Relaxed structures from a DFT study of interstitial C at the 1/2⟨111⟩ edge dislocation in Mo (Im-3m)

They can include metastable forms and reference structures, such as a clean host or a free molecule. Learned potentials proposed many of the starting structures, and made any amorphous part.

The defect in the dipole's cell (CMo609), relaxed in PBEsol with the first 430 atoms held:
610
Lattice="39.4671 0 0 0.48 30.9928 -2.5555 0 0 7.6665" pbc="T T T"
Mo 0.737 15.525 -1.279
Mo 19.166 15.548 -1.276
Mo 3.352 15.666 -1.283
Mo 16.553 15.688 -1.271
Mo 5.978 15.79 -1.285
Mo 13.926 15.808 -1.269
Mo 8.623 15.868 -1.281
Mo 11.278 15.875 -1.274
Mo 0.596 20.058 -1.292
Mo 3.249 20.169 -1.292
Mo 16.651 20.191 -1.264
Mo 5.921 20.255 -1.288
Mo 8.605 20.305 -1.281
Mo 11.294 20.31 -1.274
Mo 13.979 20.27 -1.267
Mo 39.84 24.508 -1.276
Mo 3.116 24.606 -1.279
Mo 16.776 24.633 -1.279
Mo 5.853 24.684 -1.278
Mo 8.585 24.732 -1.278
Mo 11.314 24.739 -1.277
Mo 14.043 24.704 -1.277
Mo 39.632 28.833 -1.274
Mo 2.982 28.958 -1.275
Mo 16.897 29.002 -1.282
Mo 5.782 29.067 -1.276
Mo 8.563 29.141 -1.276
Mo 14.105 29.103 -1.283
Mo 11.332 29.156 -1.281
Mo 7.921 9.15 -0.061
Mo 0.536 0.027 -0.001
Mo 17.433 0.123 -0.001
Mo 3.369 0.162 -0.002
Mo 6.193 0.287 -0.003
Mo 14.602 0.259 -0.001
Mo 8.998 0.365 -0.001
Mo 11.792 0.355 -0.001
Mo 26 4.092 0.002
Mo 28.751 4.053 -0.001
Mo 31.499 4.063 -0.003
Mo 34.255 4.121 -0.004
Mo 23.237 4.174 0.003
Mo 37.024 4.211 -0.005
Mo 0.342 4.321 -0.009
Mo 20.457 4.281 0.006
Mo 3.151 4.448 -0.015
Mo 17.654 4.41 0.012
Mo 6.005 4.602 -0.018
Mo 14.806 4.567 0.015
Mo 11.882 4.737 0
Mo 8.942 4.756 -0.001
Mo 26.061 8.509 -0.007
Mo 28.769 8.474 -0.003
Mo 31.477 8.481 0.001
Mo 34.185 8.527 0.005
Mo 23.36 8.578 -0.009
Mo 36.887 8.604 0.007
Mo 20.668 8.673 -0.008
Mo 39.581 8.703 0.005
Mo 2.783 8.817 0
Mo 17.996 8.785 -0.003
Mo 15.368 8.926 0.015
Mo 5.402 8.957 -0.021
Mo 10.372 9.237 0.008
Mo 28.786 12.909 -0.006
Mo 31.459 12.915 0.003
Mo 26.12 12.958 -0.013
Mo 34.122 12.977 0.009
Mo 23.472 13.054 -0.015
Mo 36.768 13.08 0.011
Mo 20.845 13.179 -0.012
Mo 39.395 13.207 0.009
Mo 2.541 13.349 0.006
Mo 18.233 13.32 -0.008
Mo 5.145 13.5 0.004
Mo 15.631 13.474 -0.004
Mo 7.76 13.626 0.002
Mo 13.021 13.609 -0.001
Mo 10.391 13.67 0
Mo 39.271 17.75 -0.011
Mo 2.426 17.883 -0.013
Mo 18.353 17.864 0.012
Mo 5.066 17.995 -0.012
Mo 15.719 17.981 0.014
Mo 7.724 18.072 -0.007
Mo 10.396 18.096 0.002
Mo 13.065 18.064 0.01
Mo 2.286 22.367 -0.008
Mo 15.813 22.448 0.007
Mo 4.986 22.452 -0.007
Mo 7.693 22.509 -0.004
Mo 10.401 22.529 0.001
Mo 13.109 22.507 0.004
Mo 2.124 26.756 0.004
Mo 4.898 26.854 0.002
Mo 7.657 26.924 0.001
Mo 10.407 26.95 0
Mo 13.156 26.926 -0.003
Mo 15.914 26.857 -0.004
Mo 38.594 30.931 -0.001
Mo 12.836 9.119 0.058
Mo 4.847 6.682 1.25
Mo 7.726 6.818 1.226
Mo 22.242 2.038 1.281
Mo 36.157 2.006 1.274
Mo 38.969 2.127 1.272
Mo 19.421 2.17 1.283
Mo 2.33 2.26 1.269
Mo 16.58 2.319 1.285
Mo 5.179 2.408 1.269
Mo 8.033 2.543 1.271
Mo 13.721 2.477 1.281
Mo 10.875 2.571 1.279
Mo 25.12 6.316 1.276
Mo 27.85 6.268 1.276
Mo 30.578 6.262 1.276
Mo 33.309 6.298 1.277
Mo 22.385 6.396 1.278
Mo 36.044 6.367 1.277
Mo 19.643 6.496 1.283
Mo 38.785 6.46 1.275
Mo 2.066 6.567 1.267
Mo 16.886 6.612 1.296
Mo 14.068 6.742 1.31
Mo 11.056 6.852 1.3
Mo 27.882 10.699 1.27
Mo 30.571 10.69 1.277
Mo 33.258 10.725 1.284
Mo 22.534 10.842 1.262
Mo 25.2 10.752 1.264
Mo 35.934 10.801 1.29
Mo 38.594 10.906 1.29
Mo 1.764 11.03 1.288
Mo 19.887 10.957 1.265
Mo 17.268 11.093 1.27
Mo 4.369 11.178 1.281
Mo 14.681 11.264 1.281
Mo 6.945 11.353 1.271
Mo 12.107 11.42 1.286
Mo 9.524 11.462 1.274
Mo 35.846 15.293 1.283
Mo 38.463 15.43 1.279
Mo 20.036 15.499 1.276
Mo 1.608 15.573 1.275
Mo 17.425 15.642 1.284
Mo 4.225 15.71 1.271
Mo 6.857 15.822 1.271
Mo 14.804 15.772 1.287
Mo 9.509 15.879 1.276
Mo 12.163 15.86 1.284
Mo 1.477 20.097 1.264
Mo 4.138 20.201 1.263
Mo 14.872 20.248 1.29
Mo 17.538 20.157 1.291
Mo 6.814 20.276 1.27
Mo 9.502 20.311 1.276
Mo 12.19 20.302 1.284
Mo 1.288 24.542 1.279
Mo 4.029 24.635 1.277
Mo 6.765 24.704 1.276
Mo 9.495 24.739 1.278
Mo 12.223 24.732 1.278
Mo 14.953 24.684 1.278
Mo 1.106 28.876 1.282
Mo 3.917 28.997 1.28
Mo 17.833 28.961 1.272
Mo 6.712 29.097 1.28
Mo 12.255 29.145 1.275
Mo 15.033 29.074 1.272
Mo 9.486 29.154 1.278
Mo 37.95 4.246 2.55
Mo 1.275 4.361 2.545
Mo 4.096 4.495 2.539
Mo 6.971 4.659 2.537
Mo 26.964 8.493 2.55
Mo 21.564 8.639 2.547
Mo 24.26 8.552 2.547
Mo 6.254 9.014 2.521
Mo 8.748 9.203 2.507
Mo 27.007 12.936 2.544
Mo 24.353 13.019 2.54
Mo 21.718 13.135 2.542
Mo 19.102 13.271 2.546
Mo 37.531 17.654 2.547
Mo 0.676 17.796 2.544
Mo 3.303 17.923 2.542
Mo 5.95 18.025 2.544
Mo 0.491 22.3 2.548
Mo 3.185 22.398 2.547
Mo 5.887 22.475 2.549
Mo 1.48 0.072 2.554
Mo 18.378 0.075 2.554
Mo 4.312 0.206 2.554
Mo 15.544 0.216 2.554
Mo 7.13 0.321 2.553
Mo 12.727 0.331 2.556
Mo 9.93 0.373 2.554
Mo 24.16 4.143 2.558
Mo 26.917 4.074 2.557
Mo 29.666 4.051 2.554
Mo 32.417 4.078 2.552
Mo 35.176 4.148 2.552
Mo 21.386 4.243 2.561
Mo 18.592 4.365 2.566
Mo 15.761 4.51 2.57
Mo 12.871 4.684 2.567
Mo 9.923 4.78 2.555
Mo 29.671 8.472 2.554
Mo 32.38 8.492 2.558
Mo 35.087 8.55 2.561
Mo 37.787 8.635 2.562
Mo 1.008 8.739 2.56
Mo 18.882 8.746 2.551
Mo 3.665 8.86 2.552
Mo 16.235 8.876 2.562
Mo 13.665 9.045 2.599
Mo 11.18 9.222 2.593
Mo 29.677 12.905 2.552
Mo 32.348 12.93 2.561
Mo 35.006 13.008 2.566
Mo 37.646 13.12 2.566
Mo 0.801 13.253 2.564
Mo 3.409 13.399 2.561
Mo 16.498 13.422 2.551
Mo 6.015 13.547 2.559
Mo 13.892 13.569 2.553
Mo 8.635 13.652 2.557
Mo 11.269 13.661 2.556
Mo 19.227 17.82 2.566
Mo 16.6 17.945 2.569
Mo 13.952 18.041 2.567
Mo 8.614 18.086 2.55
Mo 11.287 18.092 2.56
Mo 16.712 22.421 2.562
Mo 8.596 22.52 2.553
Mo 11.304 22.526 2.557
Mo 14.012 22.491 2.56
Mo 39.732 26.682 2.562
Mo 3.05 26.791 2.558
Mo 16.837 26.826 2.55
Mo 5.819 26.882 2.557
Mo 8.574 26.938 2.556
Mo 11.323 26.948 2.554
Mo 14.074 26.907 2.552
Mo 36.706 30.841 2.555
Mo 39.539 30.976 2.555
Mo 34.292 1.935 3.829
Mo 37.092 2.045 3.829
Mo 20.364 2.124 3.837
Mo 0.443 2.17 3.827
Mo 3.277 2.308 3.824
Mo 17.53 2.267 3.84
Mo 14.674 2.425 3.839
Mo 6.132 2.458 3.825
Mo 8.98 2.568 3.826
Mo 11.822 2.555 3.837
Mo 26.031 6.296 3.831
Mo 28.759 6.262 3.831
Mo 31.488 6.269 3.831
Mo 34.22 6.318 3.832
Mo 23.297 6.366 3.832
Mo 36.957 6.397 3.832
Mo 0.233 6.494 3.828
Mo 20.558 6.461 3.835
Mo 2.987 6.605 3.816
Mo 17.809 6.572 3.845
Mo 5.788 6.724 3.801
Mo 8.73 6.847 3.791
Mo 26.093 10.73 3.821
Mo 28.778 10.691 3.827
Mo 31.467 10.697 3.834
Mo 34.152 10.747 3.842
Mo 23.421 10.809 3.817
Mo 36.823 10.834 3.845
Mo 20.767 10.916 3.819
Mo 39.476 10.945 3.845
Mo 18.138 11.045 3.824
Mo 2.636 11.076 3.842
Mo 5.231 11.236 3.833
Mo 15.54 11.203 3.832
Mo 7.805 11.399 3.826
Mo 12.967 11.376 3.841
Mo 10.387 11.468 3.835
Mo 36.719 15.337 3.837
Mo 20.905 15.451 3.829
Mo 39.334 15.478 3.833
Mo 2.48 15.62 3.828
Mo 18.296 15.595 3.837
Mo 15.679 15.732 3.841
Mo 5.101 15.752 3.825
Mo 7.739 15.848 3.828
Mo 13.045 15.837 3.841
Mo 10.394 15.881 3.835
Mo 39.184 20.016 3.82
Mo 2.362 20.134 3.819
Mo 5.028 20.23 3.821
Mo 15.762 20.221 3.846
Mo 7.709 20.293 3.827
Mo 10.398 20.313 3.834
Mo 13.085 20.288 3.841
Mo 2.202 24.575 3.833
Mo 4.942 24.661 3.832
Mo 7.675 24.72 3.832
Mo 10.405 24.741 3.833
Mo 13.133 24.72 3.833
Mo 15.864 24.66 3.832
Mo 38.689 28.789 3.839
Mo 2.045 28.918 3.836
Mo 18.771 28.919 3.827
Mo 4.851 29.034 3.835
Mo 15.964 29.04 3.828
Mo 7.638 29.122 3.835
Mo 13.179 29.128 3.829
Mo 10.409 29.159 3.832
Mo 15.018 6.695 3.86
Mo 12.106 6.833 3.881
Mo 19.324 0.027 5.11
Mo 2.425 0.117 5.11
Mo 5.254 0.248 5.109
Mo 16.488 0.17 5.109
Mo 8.065 0.348 5.109
Mo 13.663 0.298 5.111
Mo 10.86 0.369 5.109
Mo 25.081 4.116 5.113
Mo 27.834 4.061 5.111
Mo 30.582 4.054 5.108
Mo 33.335 4.097 5.107
Mo 22.313 4.207 5.115
Mo 36.099 4.179 5.106
Mo 19.526 4.322 5.119
Mo 38.878 4.283 5.103
Mo 2.211 4.403 5.099
Mo 5.047 4.546 5.093
Mo 16.71 4.458 5.126
Mo 13.843 4.626 5.127
Mo 7.948 4.712 5.099
Mo 10.895 4.772 5.108
Mo 25.16 8.528 5.103
Mo 27.866 8.482 5.106
Mo 30.574 8.474 5.11
Mo 33.283 8.508 5.114
Mo 22.462 8.607 5.102
Mo 35.988 8.576 5.117
Mo 19.774 8.708 5.104
Mo 38.685 8.668 5.117
Mo 1.898 8.776 5.114
Mo 17.114 8.829 5.112
Mo 4.54 8.907 5.101
Mo 14.512 8.981 5.139
Mo 7.095 9.082 5.061
Mo 9.574 9.234 5.087
Mo 27.895 12.919 5.101
Mo 30.568 12.907 5.111
Mo 25.235 12.986 5.096
Mo 33.236 12.951 5.118
Mo 35.888 13.042 5.121
Mo 22.594 13.093 5.096
Mo 19.972 13.224 5.099
Mo 38.521 13.163 5.121
Mo 1.672 13.3 5.119
Mo 4.277 13.45 5.115
Mo 17.365 13.37 5.104
Mo 14.762 13.523 5.107
Mo 6.886 13.59 5.114
Mo 12.146 13.64 5.111
Mo 9.513 13.667 5.112
Mo 38.4 17.703 5.101
Mo 1.55 17.84 5.099
Mo 17.478 17.906 5.124
Mo 4.184 17.96 5.098
Mo 14.837 18.013 5.123
Mo 6.836 18.051 5.101
Mo 9.504 18.094 5.109
Mo 12.177 18.081 5.118
Mo 1.388 22.334 5.103
Mo 4.085 22.426 5.103
Mo 17.611 22.392 5.118
Mo 6.79 22.494 5.105
Mo 9.499 22.527 5.11
Mo 12.207 22.519 5.113
Mo 14.913 22.471 5.117
Mo 1.196 26.72 5.116
Mo 3.974 26.824 5.113
Mo 17.761 26.792 5.105
Mo 6.739 26.905 5.112
Mo 9.491 26.947 5.111
Mo 12.239 26.94 5.108
Mo 14.993 26.884 5.107
Mo 37.65 30.886 5.111
Mo 12.011 9.179 5.168
Mo 6.746 6.771 6.35
Mo 35.223 1.969 6.385
Mo 21.304 2.08 6.392
Mo 38.03 2.085 6.383
Mo 1.385 2.214 6.382
Mo 18.477 2.218 6.394
Mo 4.227 2.357 6.38
Mo 15.628 2.372 6.396
Mo 7.084 2.505 6.384
Mo 12.77 2.521 6.391
Mo 9.927 2.575 6.386
Mo 24.209 6.34 6.387
Mo 26.94 6.28 6.386
Mo 29.668 6.26 6.387
Mo 32.398 6.281 6.387
Mo 35.132 6.341 6.387
Mo 21.472 6.427 6.389
Mo 37.871 6.428 6.387
Mo 1.149 6.53 6.381
Mo 18.727 6.533 6.397
Mo 3.913 6.644 6.367
Mo 15.956 6.653 6.412
Mo 13.098 6.794 6.433
Mo 9.837 6.851 6.375
Mo 26.987 10.712 6.378
Mo 29.674 10.688 6.385
Mo 32.363 10.709 6.392
Mo 24.31 10.779 6.374
Mo 35.044 10.772 6.399
Mo 21.649 10.878 6.373
Mo 37.71 10.868 6.401
Mo 0.888 10.987 6.401
Mo 19.011 11 6.377
Mo 3.505 11.125 6.396
Mo 16.403 11.146 6.383
Mo 6.089 11.297 6.385
Mo 13.826 11.325 6.396
Mo 8.665 11.438 6.381
Mo 11.248 11.452 6.396
Mo 37.592 15.383 6.391
Mo 29.68 19.517 -1.287
Mo 27.089 19.606 -1.295
Mo 32.263 19.609 -1.28
Mo 24.518 19.782 -1.274
Mo 34.835 19.775 -1.286
Mo 21.923 19.946 -1.266
Mo 37.433 19.927 -1.292
Mo 19.3 20.081 -1.263
Mo 27.987 24.152 -1.321
Mo 31.468 24.157 -1.258
Mo 25.025 24.296 -1.269
Mo 34.319 24.285 -1.26
Mo 22.251 24.427 -1.279
Mo 37.098 24.396 -1.272
Mo 19.509 24.54 -1.277
Mo 28.265 28.44 -1.279
Mo 31.116 28.453 -1.284
Mo 25.412 28.563 -1.268
Mo 33.963 28.562 -1.279
Mo 22.548 28.731 -1.279
Mo 36.808 28.701 -1.273
Mo 19.711 28.875 -1.282
Mo 28.858 21.72 -0.059
Mo 30.221 26.292 -0.05
Mo 28.798 17.335 -0.005
Mo 26.174 17.42 0
Mo 31.435 17.352 -0.007
Mo 34.055 17.46 -0.007
Mo 23.569 17.57 0.003
Mo 36.66 17.606 -0.008
Mo 20.966 17.722 0.008
Mo 26.37 21.933 -0.038
Mo 33.802 22.003 0.019
Mo 23.813 22.111 0.001
Mo 36.406 22.143 -0.004
Mo 21.178 22.253 0.011
Mo 39.066 22.261 -0.008
Mo 18.504 22.36 0.008
Mo 27.247 26.272 0.013
Mo 33.148 26.368 0.004
Mo 24.312 26.488 -0.002
Mo 35.998 26.516 0.009
Mo 21.481 26.635 -0.004
Mo 38.805 26.643 0.007
Mo 18.686 26.758 -0.006
Mo 30.145 30.628 0
Mo 27.353 30.657 0.002
Mo 32.95 30.691 -0.002
Mo 24.541 30.773 0.005
Mo 35.769 30.804 -0.001
Mo 21.7 30.922 0.002
Mo 31.297 21.81 0.057
Mo 29.419 24.083 0.932
Mo 25.964 24.236 1.237
Mo 30.586 1.849 1.275
Mo 25.044 1.921 1.282
Mo 27.819 1.85 1.28
Mo 33.363 1.909 1.273
Mo 27.91 15.138 1.27
Mo 30.564 15.124 1.276
Mo 25.267 15.224 1.266
Mo 33.214 15.183 1.282
Mo 22.645 15.353 1.27
Mo 30.542 19.538 1.274
Mo 27.954 19.568 1.269
Mo 25.375 19.724 1.275
Mo 33.117 19.663 1.275
Mo 35.697 19.831 1.267
Mo 22.79 19.895 1.288
Mo 20.178 20.039 1.292
Mo 38.307 19.972 1.264
Mo 32.415 24.199 1.318
Mo 35.253 24.323 1.293
Mo 23.18 24.387 1.274
Mo 38.013 24.435 1.282
Mo 20.42 24.504 1.277
Mo 17.686 24.605 1.277
Mo 29.207 28.414 1.281
Mo 26.383 28.484 1.289
Mo 32.066 28.481 1.276
Mo 34.913 28.609 1.279
Mo 23.504 28.673 1.28
Mo 37.752 28.747 1.283
Mo 20.655 28.83 1.274
Mo 32.311 17.38 2.55
Mo 34.923 17.509 2.548
Mo 27.201 21.904 2.494
Mo 37.289 22.184 2.549
Mo 31.2 26.272 2.531
Mo 22.416 26.592 2.549
Mo 19.614 26.721 2.55
Mo 29.68 17.332 2.55
Mo 27.047 17.389 2.553
Mo 24.436 17.519 2.558
Mo 21.835 17.673 2.561
Mo 29.659 21.793 2.559
Mo 32.132 21.878 2.604
Mo 24.668 22.062 2.553
Mo 34.664 22.05 2.564
Mo 22.059 22.208 2.563
Mo 19.397 22.326 2.564
Mo 28.258 26.091 2.567
Mo 25.275 26.414 2.56
Mo 34.104 26.421 2.563
Mo 36.935 26.56 2.565
Mo 28.286 30.63 2.557
Mo 31.076 30.637 2.553
Mo 25.481 30.726 2.557
Mo 33.887 30.726 2.554
Mo 22.646 30.873 2.558
C 28.54 23.747 2.768
Mo 28.74 1.842 3.834
Mo 25.971 1.891 3.838
Mo 31.509 1.863 3.83
Mo 23.18 1.994 3.838
Mo 28.793 15.124 3.826
Mo 31.449 15.136 3.834
Mo 26.145 15.188 3.821
Mo 34.094 15.215 3.837
Mo 23.517 15.307 3.823
Mo 28.816 19.552 3.819
Mo 31.395 19.582 3.828
Mo 26.235 19.673 3.819
Mo 33.975 19.716 3.825
Mo 23.656 19.843 3.841
Mo 36.564 19.879 3.821
Mo 21.051 19.994 3.847
Mo 18.419 20.12 3.848
Mo 30.343 24.15 3.847
Mo 24.073 24.343 3.833
Mo 36.178 24.359 3.845
Mo 21.334 24.467 3.829
Mo 38.929 24.472 3.835
Mo 18.599 24.573 3.833
Mo 30.147 28.412 3.824
Mo 27.323 28.453 3.829
Mo 33.007 28.515 3.83
Mo 24.455 28.62 3.832
Mo 35.859 28.655 3.838
Mo 21.599 28.781 3.832
Mo 26.817 24.171 3.895
Mo 33.37 24.245 3.851
Mo 30.557 17.336 5.102
Mo 27.921 17.354 5.103
Mo 33.181 17.421 5.104
Mo 25.303 17.467 5.111
Mo 22.701 17.621 5.116
Mo 35.792 17.556 5.103
Mo 20.096 17.771 5.12
Mo 28.043 21.794 5.071
Mo 30.491 21.778 5.149
Mo 32.967 21.932 5.148
Mo 25.529 21.993 5.094
Mo 35.53 22.098 5.111
Mo 22.939 22.163 5.119
Mo 38.175 22.224 5.103
Mo 20.29 22.289 5.121
Mo 29.197 26.233 5.119
Mo 32.175 26.316 5.102
Mo 26.229 26.391 5.126
Mo 23.359 26.541 5.111
Mo 35.05 26.47 5.119
Mo 37.872 26.601 5.119
Mo 20.545 26.68 5.106
Mo 29.216 30.625 5.11
Mo 26.417 30.69 5.111
Mo 32.01 30.66 5.106
Mo 23.594 30.823 5.114
Mo 34.827 30.763 5.11
Mo 20.753 30.971 5.111
Mo 29.663 1.843 6.387
Mo 26.897 1.866 6.392
Mo 32.435 1.883 6.384
Mo 24.114 1.955 6.392
Mo 29.679 15.119 6.384
Mo 27.026 15.16 6.378
Mo 32.333 15.155 6.39
Mo 24.39 15.262 6.378
Mo 34.97 15.254 6.393
Mo 21.774 15.401 6.383

The defect in the perfect supercell (CMo216), relaxed in PBEsol with the first 30 atoms held:
217
Lattice="21.6841 0 0 10.8421 19.9182 3.8332 0 0 7.6665" pbc="T T T"
Mo 12.649 2.213 1.278
Mo 12.649 6.639 1.278
Mo 11.746 8.853 2.556
Mo 17.167 13.279 2.556
Mo 28.009 13.279 2.556
Mo 10.842 11.066 3.833
Mo 13.553 11.066 3.833
Mo 21.684 15.492 3.833
Mo 24.395 15.492 3.833
Mo 12.649 0 5.111
Mo 12.649 4.426 5.111
Mo 12.649 8.853 5.111
Mo 7.228 13.279 5.111
Mo 18.07 13.279 5.111
Mo 23.491 17.705 5.111
Mo 11.746 11.066 6.389
Mo 14.456 11.066 6.389
Mo 22.588 15.492 6.389
Mo 25.298 15.492 6.389
Mo 13.553 8.853 7.667
Mo 8.132 13.279 7.667
Mo 18.974 13.279 7.667
Mo 24.395 17.705 7.667
Mo 9.939 11.066 8.944
Mo 12.649 11.066 8.944
Mo 15.36 11.066 8.944
Mo 20.781 15.492 8.944
Mo 23.491 15.492 8.944
Mo 26.202 15.492 8.944
Mo 22.588 17.705 10.222
Mo 8.128 0.001 0.004
Mo 10.84 -0.001 0.001
Mo 1.807 2.241 1.212
Mo 20.751 2.188 1.243
Mo 4.534 2.232 1.301
Mo 7.234 2.211 1.293
Mo 9.94 2.211 1.283
Mo 15.354 2.214 1.274
Mo 18.054 2.209 1.266
Mo 9.951 6.642 1.285
Mo 20.781 6.64 1.283
Mo 4.583 6.722 1.338
Mo 7.255 6.656 1.294
Mo 23.485 6.702 1.327
Mo 3.607 0.012 2.531
Mo 17.167 4.427 2.548
Mo 19.885 4.424 2.529
Mo 6.318 0.005 2.557
Mo 9.033 -0.002 2.558
Mo 11.743 -0.001 2.556
Mo 14.45 -0.001 2.553
Mo 3.634 4.443 2.648
Mo 6.342 4.44 2.585
Mo 9.045 4.427 2.564
Mo 11.75 4.426 2.559
Mo 14.456 4.429 2.552
Mo 22.602 4.447 2.567
Mo 6.347 8.88 2.578
Mo 9.045 8.859 2.562
Mo 14.457 8.853 2.555
Mo 17.169 8.852 2.556
Mo 19.879 8.85 2.563
Mo 22.581 8.868 2.573
Mo 25.308 8.882 2.578
Mo 19.874 13.279 2.557
Mo 22.584 13.283 2.559
Mo 25.297 13.284 2.559
Mo 21.665 2.197 3.742
Mo 2.697 2.192 3.823
Mo 8.132 2.213 3.841
Mo 10.843 2.21 3.837
Mo 13.548 2.214 3.83
Mo 16.254 2.213 3.825
Mo 18.957 2.2 3.805
Mo 8.145 6.649 3.849
Mo 10.849 6.641 3.837
Mo 13.555 6.641 3.833
Mo 16.266 6.641 3.831
Mo 18.98 6.634 3.832
Mo 8.14 11.073 3.839
Mo 16.264 11.064 3.834
Mo 18.973 11.063 3.837
Mo 21.68 11.07 3.84
Mo 24.392 11.078 3.843
Mo 27.111 11.078 3.844
Mo 10.841 15.478 3.826
Mo 13.556 15.488 3.826
Mo 16.266 15.492 3.831
Mo 18.974 15.494 3.832
Mo 27.101 15.489 3.83
Mo 29.811 15.48 3.828
Mo 10.807 19.851 3.831
Mo 5.414 2.216 3.862
Mo 21.692 6.628 3.859
Mo 5.444 6.662 3.857
Mo 24.405 6.665 3.86
Mo 4.518 -0.001 5.107
Mo 7.226 0.002 5.114
Mo 9.936 -0.001 5.113
Mo 7.245 4.43 5.124
Mo 9.944 4.426 5.116
Mo 15.358 4.428 5.106
Mo 18.064 4.429 5.097
Mo 20.765 4.408 5.088
Mo 4.548 4.452 5.147
Mo 18.074 8.847 5.115
Mo 20.781 8.848 5.12
Mo 7.242 8.866 5.122
Mo 9.947 8.856 5.116
Mo 15.361 8.852 5.11
Mo 23.49 8.87 5.123
Mo 26.212 8.879 5.122
Mo 9.941 13.273 5.109
Mo 12.653 13.276 5.108
Mo 15.362 13.278 5.109
Mo 20.778 13.28 5.114
Mo 23.487 13.282 5.114
Mo 26.2 13.285 5.114
Mo 9.929 17.679 5.101
Mo 12.65 17.688 5.099
Mo 15.359 17.71 5.103
Mo 18.067 17.71 5.107
Mo 20.78 17.705 5.112
Mo 26.194 17.702 5.106
Mo 28.899 17.692 5.1
Mo 23.492 4.398 5.179
Mo 22.366 1.946 6.218
Mo 3.572 2.248 6.412
Mo 6.33 2.214 6.399
Mo 9.041 2.212 6.395
Mo 11.744 2.212 6.391
Mo 14.452 2.212 6.384
Mo 17.145 2.213 6.378
Mo 19.806 2.193 6.364
Mo 9.049 6.646 6.396
Mo 11.751 6.64 6.39
Mo 14.458 6.641 6.388
Mo 17.17 6.639 6.386
Mo 19.891 6.623 6.396
Mo 3.65 6.707 6.392
Mo 6.351 6.662 6.411
Mo 22.602 6.663 6.409
Mo 6.33 11.078 6.395
Mo 9.04 11.07 6.393
Mo 17.167 11.064 6.39
Mo 19.875 11.066 6.392
Mo 22.585 11.07 6.396
Mo 25.299 11.08 6.396
Mo 9.03 15.479 6.378
Mo 11.748 15.48 6.379
Mo 14.46 15.488 6.383
Mo 17.168 15.494 6.386
Mo 19.876 15.494 6.388
Mo 28.001 15.484 6.383
Mo 11.735 19.894 6.364
Mo 27.995 19.909 6.374
Mo 30.697 19.896 6.366
C 1.808 3.32 7.029
Mo 21.727 4.391 7.646
Mo 10.833 17.676 7.645
Mo 29.794 17.678 7.645
Mo 5.407 0.017 7.66
Mo 13.547 0 7.666
Mo 5.493 4.447 7.693
Mo 8.154 4.427 7.678
Mo 10.846 4.428 7.671
Mo 13.554 4.427 7.665
Mo 16.258 4.427 7.661
Mo 18.968 4.426 7.657
Mo 18.975 8.85 7.67
Mo 5.439 8.88 7.68
Mo 8.145 8.864 7.676
Mo 10.848 8.855 7.669
Mo 16.264 8.851 7.667
Mo 21.679 8.862 7.675
Mo 24.404 8.88 7.686
Mo 10.844 13.275 7.663
Mo 13.556 13.275 7.664
Mo 16.266 13.278 7.665
Mo 21.68 13.281 7.669
Mo 24.393 13.284 7.67
Mo 27.105 13.282 7.669
Mo 13.559 17.69 7.65
Mo 16.262 17.707 7.659
Mo 18.971 17.706 7.666
Mo 21.684 17.704 7.667
Mo 27.095 17.699 7.66
Mo 2.932 4.695 7.838
Mo 15.362 6.641 8.942
Mo 18.073 6.638 8.942
Mo 7.234 11.075 8.949
Mo 18.07 11.064 8.946
Mo 20.777 11.068 8.949
Mo 9.936 15.479 8.934
Mo 12.653 15.481 8.936
Mo 15.364 15.49 8.94
Mo 18.07 15.494 8.943
Mo 28.907 15.483 8.94
Mo 31.558 19.836 8.885
Mo 12.655 19.856 8.897
Mo 26.19 19.916 8.938
Mo 28.886 19.903 8.928
Mo 23.488 11.077 8.953
Mo 26.204 11.079 8.955
Mo 9.036 13.276 10.22
Mo 11.748 13.274 10.219
Mo 14.46 13.276 10.22
Mo 11.737 17.678 10.203
Mo 14.462 17.696 10.214
Mo 17.166 17.708 10.219
Mo 19.877 17.706 10.222
Mo 25.293 17.703 10.22
Mo 27.996 17.694 10.212
Mo 30.701 17.678 10.209
Mo 13.538 19.894 11.481
Mo 27.092 19.912 11.493
Mo 29.789 19.896 11.478
